Relaxed surfaces of Ca3Co8Ge7GaKBa (I4mm)

Miller indices refer to the conventional cell with roughly a = 4.0 Å, c = 51.0 Å. A slab's termination, or an adsorbate's site, needn't be the most stable one. Unless it was free, the lattice is the bulk crystal's, which may come from another functional.

A (001) slab (1 Ba, 3 Ca, 8 Co, 1 Ga, 7 Ge and 1 K atoms), relaxed in r2SCAN+rVV10 with the first 12 atoms held:
21
Lattice="3.954 0 0 0 3.954 0 0 0 37.0585" pbc="T T F"
Ca 1.977 1.977 13.379
Ge 0 0 14.728
Co 1.977 0 15.881
Co 0 1.977 15.881
Ga 1.977 1.977 17.123
Ca 0 0 18.454
Ge 1.977 1.977 19.805
Co 1.977 0 21.025
Co 0 1.977 21.025
Ge 0 0 22.23
Ca 1.977 1.977 23.563
Ge 0 0 24.909
Ba 0 0 7.942
Ge 1.977 1.977 9.59
Co 1.977 0 10.824
Co 0 1.977 10.824
Ge 0 0 12.015
Co 1.977 0 26.091
Co 0 1.977 26.091
Ge 1.977 1.977 27.296
K 0 0 29.067
